Relaxed structures: amorphous Al0.9Zr0.1O0.94N0.4 on 4H-SiC

The learned potential PET-MAD made the insulator by melting and quenching. DFT then relaxed each cell, the stacks only partly.

A periodic stack with two interfaces, and hydrogen caps where the channel is cut (Al46C120H24N24O55Si120Zr5), relaxed in r2SCAN:
394
Lattice="9.2284 5.328 0 -9.2284 5.328 0 0 0 44.6645" pbc="T T T"
Si -1.514 2.704 0.023
Si 6.149 5.346 0.038
Si -4.603 7.975 0.049
Si -1.528 7.968 0.035
Si 1.558 7.952 0.028
Si 4.647 7.957 0.01
Si 0.005 5.332 0.069
Si -0.011 10.631 0.055
C -4.62 4.432 0.547
C 0.015 1.763 0.608
C 1.554 4.416 0.579
C 4.627 4.428 0.622
C -6.147 7.076 0.583
C -3.072 7.085 0.618
C 3.105 7.082 0.635
C -1.554 9.758 0.626
C 1.537 9.751 0.628
C -3.047 1.776 0.656
C -1.536 4.46 0.66
C 0.008 7.099 0.67
Si -3.071 1.775 2.527
Si 0.007 1.776 2.502
Si -7.684 4.439 2.512
Si -4.618 4.441 2.477
Si -1.542 4.446 2.523
Si 1.543 4.431 2.488
Si 4.615 4.44 2.515
Si 7.685 4.439 2.523
Si -6.155 7.094 2.491
Si -3.075 7.095 2.51
Si 0.001 7.103 2.533
Si 3.082 7.098 2.511
C -1.538 0.888 3.142
C 1.538 0.888 3.142
C -6.152 3.552 3.142
C -3.076 3.552 3.142
C 0 3.552 3.142
C 3.076 3.552 3.142
C 6.152 3.552 3.142
C -4.614 6.216 3.142
C -1.538 6.216 3.142
C 1.538 6.216 3.142
C 4.614 6.216 3.142
C 0 8.88 3.142
Si -1.538 0.888 5.036
Si 1.538 0.888 5.036
Si -6.152 3.552 5.036
Si -3.076 3.552 5.036
Si 0 3.552 5.036
Si 3.076 3.552 5.036
Si 6.152 3.552 5.036
Si -4.614 6.216 5.036
Si -1.538 6.216 5.036
Si 1.538 6.216 5.036
Si 4.614 6.216 5.036
Si 0 8.88 5.036
C -3.076 1.776 5.666
C 0 1.776 5.666
C 3.076 1.776 5.666
C -7.69 4.44 5.666
C -4.614 4.44 5.666
C -1.538 4.44 5.666
C 1.538 4.44 5.666
C 4.614 4.44 5.666
C 7.69 4.44 5.666
C -3.076 7.104 5.666
C 0 7.104 5.666
C 3.076 7.104 5.666
Si -3.076 1.776 7.554
Si 0 1.776 7.554
Si 3.076 1.776 7.554
Si -7.69 4.44 7.554
Si -4.614 4.44 7.554
Si -1.538 4.44 7.554
Si 1.538 4.44 7.554
Si 4.614 4.44 7.554
Si 7.69 4.44 7.554
Si -3.076 7.104 7.554
Si 0 7.104 7.554
Si 3.076 7.104 7.554
C 0 0 8.178
C -4.614 2.664 8.178
C -1.538 2.664 8.178
C 1.538 2.664 8.178
C 4.614 2.664 8.178
C -6.152 5.328 8.178
C -3.076 5.328 8.178
C 0 5.328 8.178
C 3.076 5.328 8.178
C 6.152 5.328 8.178
C -1.538 7.992 8.178
C 1.538 7.992 8.178
Si 0 0 10.071
Si -4.614 2.664 10.071
Si -1.538 2.664 10.071
Si 1.538 2.664 10.071
Si 4.614 2.664 10.071
Si -6.152 5.328 10.071
Si -3.076 5.328 10.071
Si 0 5.328 10.071
Si 3.076 5.328 10.071
Si 6.152 5.328 10.071
Si -1.538 7.992 10.071
Si 1.538 7.992 10.071
C -3.076 1.776 10.702
C 0 1.776 10.702
C 3.076 1.776 10.702
C -7.69 4.44 10.702
C -4.614 4.44 10.702
C -1.538 4.44 10.702
C 1.538 4.44 10.702
C 4.614 4.44 10.702
C 7.69 4.44 10.702
C -3.076 7.104 10.702
C 0 7.104 10.702
C 3.076 7.104 10.702
H -3.076 1.776 11.772
H 0 1.776 11.772
H 3.076 1.776 11.772
H -7.69 4.44 11.772
H -4.614 4.44 11.772
H -1.538 4.44 11.772
H 1.538 4.44 11.772
H 4.614 4.44 11.772
H 7.69 4.44 11.772
H -3.076 7.104 11.772
H 0 7.104 11.772
H 3.076 7.104 11.772
H -3.076 1.776 15.632
H 0 1.776 15.632
H 3.076 1.776 15.632
H -7.69 4.44 15.632
H -4.614 4.44 15.632
H -1.538 4.44 15.632
H 1.538 4.44 15.632
H 4.614 4.44 15.632
H 7.69 4.44 15.632
H -3.076 7.104 15.632
H 0 7.104 15.632
H 3.076 7.104 15.632
C -3.076 1.776 16.702
C 0 1.776 16.702
C 3.076 1.776 16.702
C -7.69 4.44 16.702
C -4.614 4.44 16.702
C -1.538 4.44 16.702
C 1.538 4.44 16.702
C 4.614 4.44 16.702
C 7.69 4.44 16.702
C -3.076 7.104 16.702
C 0 7.104 16.702
C 3.076 7.104 16.702
Si 0 0 17.333
Si -4.614 2.664 17.333
Si -1.538 2.664 17.333
Si 1.538 2.664 17.333
Si 4.614 2.664 17.333
Si -6.152 5.328 17.333
Si -3.076 5.328 17.333
Si 0 5.328 17.333
Si 3.076 5.328 17.333
Si 6.152 5.328 17.333
Si -1.538 7.992 17.333
Si 1.538 7.992 17.333
C 0 0 19.227
C -4.614 2.664 19.227
C -1.538 2.664 19.227
C 1.538 2.664 19.227
C 4.614 2.664 19.227
C -6.152 5.328 19.227
C -3.076 5.328 19.227
C 0 5.328 19.227
C 3.076 5.328 19.227
C 6.152 5.328 19.227
C -1.538 7.992 19.227
C 1.538 7.992 19.227
Si -3.076 1.776 19.85
Si 0 1.776 19.85
Si 3.076 1.776 19.85
Si -7.69 4.44 19.85
Si -4.614 4.44 19.85
Si -1.538 4.44 19.85
Si 1.538 4.44 19.85
Si 4.614 4.44 19.85
Si 7.69 4.44 19.85
Si -3.076 7.104 19.85
Si 0 7.104 19.85
Si 3.076 7.104 19.85
C -3.076 1.776 21.738
C 0 1.776 21.738
C 3.076 1.776 21.738
C -7.69 4.44 21.738
C -4.614 4.44 21.738
C -1.538 4.44 21.738
C 1.538 4.44 21.738
C 4.614 4.44 21.738
C 7.69 4.44 21.738
C -3.076 7.104 21.738
C 0 7.104 21.738
C 3.076 7.104 21.738
Si -1.538 0.888 22.368
Si 1.538 0.888 22.368
Si -6.152 3.552 22.368
Si -3.076 3.552 22.368
Si 0 3.552 22.368
Si 3.076 3.552 22.368
Si 6.152 3.552 22.368
Si -4.614 6.216 22.368
Si -1.538 6.216 22.368
Si 1.538 6.216 22.368
Si 4.614 6.216 22.368
Si 0 8.88 22.368
C -1.538 0.888 24.262
C 1.538 0.888 24.262
C -6.152 3.552 24.262
C -3.076 3.552 24.262
C 0 3.552 24.262
C 3.076 3.552 24.262
C 6.152 3.552 24.262
C -4.614 6.216 24.262
C -1.538 6.216 24.262
C 1.538 6.216 24.262
C 4.614 6.216 24.262
C 0 8.88 24.262
Si -3.082 1.781 24.916
Si -0.002 1.783 24.895
Si 3.074 1.781 24.897
Si -7.679 4.434 24.875
Si -4.622 4.44 24.886
Si -1.532 4.437 24.902
Si 1.535 4.443 24.899
Si 4.613 4.44 24.885
Si 7.683 4.439 24.858
Si -3.073 7.102 24.911
Si -0.005 7.104 24.884
Si 3.074 7.105 24.889
C 7.671 4.453 26.713
C -0.007 1.782 26.787
C 3.069 1.797 26.788
C -7.663 4.427 26.751
C -1.534 4.433 26.8
C 4.613 4.447 26.761
C -4.639 4.452 26.783
C 1.524 4.457 26.788
C -3.069 7.097 26.844
C -0.023 7.117 26.763
C 3.06 7.112 26.786
C -3.102 1.796 26.868
Si 0.015 10.634 27.282
Si 1.528 2.674 27.425
Si 4.61 2.675 27.44
Si -3.085 5.292 27.384
Si 3.077 5.327 27.396
Si 6.153 5.316 27.373
Si -6.175 5.368 27.4
Si -0.013 5.359 27.445
Si -1.524 8.037 27.395
Si 1.498 7.984 27.398
Si 4.557 8.023 27.428
Si -1.531 2.662 27.477
O 0.046 10.426 28.858
O 4.644 2.825 29.046
O -3.162 5.008 29.031
O 6.211 5.147 29.049
O -1.338 8.236 29.043
O -1.534 2.754 29.124
O 1.521 2.775 29.059
O -6.114 5.42 29.066
O 1.455 7.773 29.051
O 4.258 8.171 29.136
N 3.108 5.347 29.152
N -0.019 5.403 29.197
Al 1.497 4.387 29.81
Al 4.653 4.381 29.849
Al 2.91 7.105 29.837
Al -4.752 4.567 29.939
Al 7.889 4.647 29.902
Al -1.585 4.707 30.064
Al -0.35 7.208 30.166
Al -7.544 5.794 30.609
Al -1.314 2.009 30.828
O -1.702 6.319 30.929
N -0.158 0.638 31.071
O -6.796 4.224 31.189
O 7.055 4.295 31.424
O 1.42 4.308 31.525
O 2.518 6.822 31.518
O 0.123 8.348 31.507
N -1.348 3.67 31.588
N 4.307 4.326 31.621
N -4.041 4.708 31.623
O -6.24 6.603 31.648
O 6.205 6.916 31.552
Al 3.949 2.646 32.259
Al -3.088 3.235 32.251
Al -2.676 6.014 32.376
Al 1.704 8.205 32.411
Al -0.603 9.99 32.377
Al -5.708 4.927 32.528
Al 2.901 5.317 32.498
Al 5.908 5.335 32.528
Al 0.012 4.371 32.805
O -3.794 7.253 33.014
O -8.255 5.219 33.428
O 3.163 8.599 33.353
O 1.537 5.207 33.693
N 7.503 5.429 33.721
N -1.403 5.594 33.697
O 4.423 5.687 33.699
O 3.276 2.764 33.975
O -3.284 3.344 33.976
O 0.641 8.059 34.086
O -5.177 5.321 34.226
Al -0.199 1.162 34.274
N -0.137 3.049 34.265
Al -4.687 6.928 34.589
Al -0.657 6.989 34.733
Al -5.031 3.522 34.787
Al -1.821 4.028 34.798
Al 1.232 9.559 34.954
Zr 1.836 3.671 35.079
Al 7.562 4.688 35.411
Al 4.506 5.755 35.475
O -1.69 8.242 35.583
N 0.058 0.117 35.899
O -6.546 3.81 35.911
O 4.76 7.454 35.904
O 5.886 4.761 36.118
O -0.163 5.985 36.129
O 2.883 5.279 36.15
O -4.245 7.163 36.196
N -2.493 4.169 36.523
O 1.676 2.471 36.56
Al -3.163 8.391 36.905
Al -3.529 2.864 37.242
Al 0.989 1.049 37.313
Al -1.584 5.533 37.303
Zr 1.394 5.951 37.498
Al 2.589 9.115 37.724
O -6.858 5.51 38.086
N -2.32 7.041 38.116
N 1.237 7.859 38.128
O -4.986 3.269 38.302
N 4.72 3.294 38.386
O -0.286 5 38.358
O 7.964 4.646 38.517
O 6.224 7.055 38.522
O -0.037 1.93 38.568
Zr -4.448 6.737 38.563
O 2.048 4.427 38.8
Zr -0.631 8.216 39.063
Al -1.494 0.971 39.17
Al 0.416 3.622 39.172
Al 3.688 4.297 39.43
Al 4.776 7.507 39.708
O 4.404 5.766 40.323
N -4.595 6.381 40.723
O -3.302 3.076 40.809
O 3.405 8.231 40.822
N 0.049 3.7 40.932
N -1.444 0.938 41.029
O 3.257 3.516 41.004
O -1.39 6.357 41.041
N 0.008 8.853 40.975
O 1.447 6.109 41.092
O -3.008 8.912 41.254
Zr -4.628 4.507 41.645
Al 7.769 4.5 41.724
Al 1.639 4.4 41.833
Al -2.921 7.101 41.787
Al -0.154 2.141 41.911
Al 2.812 6.928 41.922
Al 0.086 7.099 41.905
Al 4.7 4.444 41.958
Al -1.315 4.64 41.959
Al -5.971 7.202 41.983
Al -2.796 1.873 42.096
Al 1.305 9.548 42.195
N 1.584 2.561 42.8
N -6.342 5.295 42.766
N -3.004 5.364 42.833
N 3.199 5.299 42.876
O 4.616 2.666 43.027
N -1.506 2.849 42.995
O 6.106 5.445 42.997
O 4.792 7.848 43.025
N 1.554 7.906 42.992
O -0.041 10.502 43.049
O -0.019 5.404 43.07
O -1.504 7.941 43.051
Si 1.55 2.625 44.552
Si -6.19 5.299 44.557
Si -3.057 5.316 44.574
Si 3.101 5.317 44.598

A periodic stack with two interfaces, and hydrogen caps where the channel is cut (Al46C120H24N24O55Si120Zr5), relaxed in r2SCAN:
394
Lattice="9.2284 5.328 0 -9.2284 5.328 0 0 0 44.757" pbc="T T T"
Si -6.181 5.335 0
Si 1.519 8.004 0.027
Si 3.073 5.346 0.382
C 0.011 1.794 0.594
C 3.07 1.79 0.589
C -4.614 4.444 0.569
C -7.71 4.454 0.632
C 1.522 4.452 0.614
C 4.628 4.463 0.635
C 7.694 4.454 0.598
C -3.102 7.116 0.596
C -0.021 7.122 0.609
C -3.056 1.783 0.654
C -1.535 4.456 0.663
C 3.076 7.124 0.662
Si -3.065 1.777 2.508
Si 0.003 1.775 2.482
Si -7.702 4.446 2.509
Si -4.607 4.442 2.485
Si -1.542 4.442 2.514
Si 1.527 4.435 2.543
Si 4.626 4.443 2.547
Si 7.696 4.447 2.49
Si -6.155 7.1 2.492
Si -3.083 7.099 2.494
Si -0.012 7.109 2.503
Si 3.079 7.112 2.562
C -1.538 0.888 3.142
C 1.538 0.888 3.142
C -6.152 3.552 3.142
C -3.076 3.552 3.142
C 0 3.552 3.142
C 3.076 3.552 3.142
C 6.152 3.552 3.142
C -4.614 6.216 3.142
C -1.538 6.216 3.142
C 1.538 6.216 3.142
C 4.614 6.216 3.142
C 0 8.88 3.142
Si -1.538 0.888 5.036
Si 1.538 0.888 5.036
Si -6.152 3.552 5.036
Si -3.076 3.552 5.036
Si 0 3.552 5.036
Si 3.076 3.552 5.036
Si 6.152 3.552 5.036
Si -4.614 6.216 5.036
Si -1.538 6.216 5.036
Si 1.538 6.216 5.036
Si 4.614 6.216 5.036
Si 0 8.88 5.036
C -3.076 1.776 5.666
C 0 1.776 5.666
C 3.076 1.776 5.666
C -7.69 4.44 5.666
C -4.614 4.44 5.666
C -1.538 4.44 5.666
C 1.538 4.44 5.666
C 4.614 4.44 5.666
C 7.69 4.44 5.666
C -3.076 7.104 5.666
C 0 7.104 5.666
C 3.076 7.104 5.666
Si -3.076 1.776 7.554
Si 0 1.776 7.554
Si 3.076 1.776 7.554
Si -7.69 4.44 7.554
Si -4.614 4.44 7.554
Si -1.538 4.44 7.554
Si 1.538 4.44 7.554
Si 4.614 4.44 7.554
Si 7.69 4.44 7.554
Si -3.076 7.104 7.554
Si 0 7.104 7.554
Si 3.076 7.104 7.554
C 0 0 8.178
C -4.614 2.664 8.178
C -1.538 2.664 8.178
C 1.538 2.664 8.178
C 4.614 2.664 8.178
C -6.152 5.328 8.178
C -3.076 5.328 8.178
C 0 5.328 8.178
C 3.076 5.328 8.178
C 6.152 5.328 8.178
C -1.538 7.992 8.178
C 1.538 7.992 8.178
Si 0 0 10.071
Si -4.614 2.664 10.071
Si -1.538 2.664 10.071
Si 1.538 2.664 10.071
Si 4.614 2.664 10.071
Si -6.152 5.328 10.071
Si -3.076 5.328 10.071
Si 0 5.328 10.071
Si 3.076 5.328 10.071
Si 6.152 5.328 10.071
Si -1.538 7.992 10.071
Si 1.538 7.992 10.071
C -3.076 1.776 10.702
C 0 1.776 10.702
C 3.076 1.776 10.702
C -7.69 4.44 10.702
C -4.614 4.44 10.702
C -1.538 4.44 10.702
C 1.538 4.44 10.702
C 4.614 4.44 10.702
C 7.69 4.44 10.702
C -3.076 7.104 10.702
C 0 7.104 10.702
C 3.076 7.104 10.702
H -3.076 1.776 11.772
H 0 1.776 11.772
H 3.076 1.776 11.772
H -7.69 4.44 11.772
H -4.614 4.44 11.772
H -1.538 4.44 11.772
H 1.538 4.44 11.772
H 4.614 4.44 11.772
H 7.69 4.44 11.772
H -3.076 7.104 11.772
H 0 7.104 11.772
H 3.076 7.104 11.772
H -3.076 1.776 15.632
H 0 1.776 15.632
H 3.076 1.776 15.632
H -7.69 4.44 15.632
H -4.614 4.44 15.632
H -1.538 4.44 15.632
H 1.538 4.44 15.632
H 4.614 4.44 15.632
H 7.69 4.44 15.632
H -3.076 7.104 15.632
H 0 7.104 15.632
H 3.076 7.104 15.632
C -3.076 1.776 16.702
C 0 1.776 16.702
C 3.076 1.776 16.702
C -7.69 4.44 16.702
C -4.614 4.44 16.702
C -1.538 4.44 16.702
C 1.538 4.44 16.702
C 4.614 4.44 16.702
C 7.69 4.44 16.702
C -3.076 7.104 16.702
C 0 7.104 16.702
C 3.076 7.104 16.702
Si 0 0 17.333
Si -4.614 2.664 17.333
Si -1.538 2.664 17.333
Si 1.538 2.664 17.333
Si 4.614 2.664 17.333
Si -6.152 5.328 17.333
Si -3.076 5.328 17.333
Si 0 5.328 17.333
Si 3.076 5.328 17.333
Si 6.152 5.328 17.333
Si -1.538 7.992 17.333
Si 1.538 7.992 17.333
C 0 0 19.227
C -4.614 2.664 19.227
C -1.538 2.664 19.227
C 1.538 2.664 19.227
C 4.614 2.664 19.227
C -6.152 5.328 19.227
C -3.076 5.328 19.227
C 0 5.328 19.227
C 3.076 5.328 19.227
C 6.152 5.328 19.227
C -1.538 7.992 19.227
C 1.538 7.992 19.227
Si -3.076 1.776 19.85
Si 0 1.776 19.85
Si 3.076 1.776 19.85
Si -7.69 4.44 19.85
Si -4.614 4.44 19.85
Si -1.538 4.44 19.85
Si 1.538 4.44 19.85
Si 4.614 4.44 19.85
Si 7.69 4.44 19.85
Si -3.076 7.104 19.85
Si 0 7.104 19.85
Si 3.076 7.104 19.85
C -3.076 1.776 21.738
C 0 1.776 21.738
C 3.076 1.776 21.738
C -7.69 4.44 21.738
C -4.614 4.44 21.738
C -1.538 4.44 21.738
C 1.538 4.44 21.738
C 4.614 4.44 21.738
C 7.69 4.44 21.738
C -3.076 7.104 21.738
C 0 7.104 21.738
C 3.076 7.104 21.738
Si -1.538 0.888 22.369
Si 1.538 0.888 22.369
Si -6.152 3.552 22.369
Si -3.076 3.552 22.369
Si 0 3.552 22.369
Si 3.076 3.552 22.369
Si 6.152 3.552 22.369
Si -4.614 6.216 22.369
Si -1.538 6.216 22.369
Si 1.538 6.216 22.369
Si 4.614 6.216 22.369
Si 0 8.88 22.369
C -1.538 0.888 24.262
C 1.538 0.888 24.262
C -6.152 3.552 24.262
C -3.076 3.552 24.262
C 0 3.552 24.262
C 3.076 3.552 24.262
C 6.152 3.552 24.262
C -4.614 6.216 24.262
C -1.538 6.216 24.262
C 1.538 6.216 24.262
C 4.614 6.216 24.262
C 0 8.88 24.262
Si 0.007 1.764 24.899
Si 3.068 1.782 24.908
Si -7.689 4.443 24.913
Si -4.617 4.435 24.876
Si -1.539 4.439 24.868
Si 1.536 4.435 24.891
Si 4.62 4.432 24.881
Si -3.076 7.106 24.882
Si -0.001 7.101 24.887
Si 3.071 7.097 24.913
Si 6.155 7.099 24.883
Si -1.527 9.76 24.904
C -4.619 4.417 26.746
C -1.548 4.43 26.747
C 0.007 1.739 26.793
C 3.054 1.792 26.804
C -7.674 4.44 26.824
C 1.524 4.423 26.762
C 4.646 4.412 26.758
C -3.078 7.091 26.754
C -0.002 7.088 26.769
C 3.07 7.072 26.847
C 6.16 7.084 26.793
C -1.501 9.739 26.801
Si -1.501 2.663 27.331
Si -3.101 5.314 27.339
Si 3.095 5.231 27.442
Si -6.122 5.34 27.434
Si -0.01 5.308 27.351
Si 6.186 5.271 27.357
Si -4.608 7.971 27.375
Si -1.537 7.956 27.446
Si 1.516 7.992 27.395
Si 4.608 7.992 27.377
Si 1.498 2.67 27.467
Si 0.025 10.633 27.511
O -4.425 2.606 29.048
O -1.501 2.645 29.005
O -0.161 5.261 29.025
O 6.29 5.328 29.027
O -5.902 5.406 29.012
O -3.134 5.393 28.98
O -4.568 7.94 29.049
O 1.301 2.763 29.092
N 3.096 4.98 29.102
O 1.382 7.963 29.064
N -1.532 7.867 29.167
O 0.066 10.536 29.16
Al -2.891 1.693 29.574
Al -1.725 6 29.944
Al -4.689 6.168 30.075
Al 0.02 3.518 30.175
Al 3.491 3.521 30.209
Zr 1.933 6.24 30.206
Al -0.087 8.446 30.202
Al -2.766 8.928 30.359
Al -4.793 3.093 30.828
Al 0.073 0.371 30.932
O -3.074 6.988 30.917
O 3.383 1.974 31.12
O 4.918 4.363 31.134
O 1.316 4.478 31.166
N -3.276 1.994 31.298
N -1.415 4.605 31.282
O -4.662 4.772 31.281
N -1.202 9.622 31.323
O -0.348 2.101 31.424
N 0.394 7.071 31.439
N 3.269 7.104 31.55
O -7.638 5.163 31.616
Al 4.819 5.983 31.908
Al -1.993 2.993 32.14
Al 0.032 5.287 32.28
Al -6.442 6.211 32.408
Zr -2.897 6.166 32.774
Al 1.753 7.726 32.75
Al -1.21 8.908 33.035
O -2.696 8.028 33.332
O -3.099 3.907 33.469
O -0.989 6.089 33.621
O 0.47 8.635 33.611
O 0.366 4.127 33.728
O 5.066 5.973 33.718
N -4.92 6.065 33.658
O 1.622 1.348 33.783
O -1.57 2.024 33.834
Al 0.24 2.425 33.901
O 3.265 8.34 33.896
O 1.832 6.291 33.959
Al -4.772 4.292 34.078
Al 3.511 6.637 34.46
Al 6.7 5.908 34.604
O 7.89 4.623 34.658
Al 0.288 5.783 34.822
Al -2.648 3.173 35.074
O 3.695 3.465 35.133
Al -4.813 7.186 35.171
Al 0.155 8.936 35.305
Al -7.547 6.289 35.563
O 0.354 2.121 35.751
N -4.254 3.994 35.864
O -1.529 4.224 35.963
O -7.723 4.531 35.956
O 6.258 6.952 35.976
N -0.17 7.337 36.141
O 3.634 6.203 36.186
O 1.115 4.899 36.348
Al 3.104 4.435 36.418
N -6.017 6.333 36.477
N -3.425 6.907 36.517
Al -0.043 3.502 36.722
Al -5.95 4.455 36.68
Al -2.949 5.107 36.816
Al -1.831 7.59 37.138
Al 4.846 7.192 37.209
Al 0.463 6.265 37.516
Al -5.025 7.285 37.718
N 3.529 3.672 38.033
O -1.993 9.092 37.974
N -5.633 3.263 38.119
O -1.262 6.017 38.083
O -2.955 4.093 38.346
O -0.17 3.485 38.389
O 5.317 5.999 38.514
O -4.689 6.106 38.99
N 1.518 6.425 38.969
Al -1.39 4.439 39.127
Al 6.621 4.867 39.148
Al -4.481 4.295 39.199
Al 2.349 8.027 39.404
Zr 3.406 5.12 39.455
Al 0.622 5.772 40.54
N 1.58 9.457 40.524
O 3.428 7.189 40.68
N 7.535 4.645 40.756
Al -4.477 6.348 40.775
N -1.003 4.78 40.859
Al -0.177 8.961 40.898
O -2.949 1.925 41.027
O 3.195 1.874 41.014
N -4.388 4.484 41.006
O 1.904 4.589 40.974
O -0.105 1.874 41.062
N 4.549 4.564 41.064
O -0.216 7.239 41.105
O -3.047 7.273 41.154
Zr 1.477 0.927 41.651
Al 4.971 6.33 41.832
Al -1.593 1.005 41.929
Al 3.12 3.459 41.917
Al 6.139 3.685 41.966
Al -1.62 6.339 42.006
Zr 3.122 8.798 42.002
Al -3.088 3.5 42.082
Al -0.111 3.56 42.119
O -0.009 0.104 43.034
N -1.556 2.739 43.024
N 1.566 2.819 42.95
N 6.216 5.358 42.996
O 4.537 2.943 43.109
O -6.347 5.294 43.105
O -2.863 5.269 43.078
O -0.094 5.306 43.123
N 4.672 7.852 43.054
O -1.711 7.959 43.099
O 1.677 8.001 43.184
Si -0.008 0.023 44.707
Si -1.539 2.691 44.721
Si 1.541 2.677 44.661
Si 4.592 2.693 44.731
Si -3.043 5.33 44.724
Si 6.183 5.375 44.685
Si -1.567 8.015 44.735
Si -0.031 5.354 44.751
Si 4.655 7.96 44.75
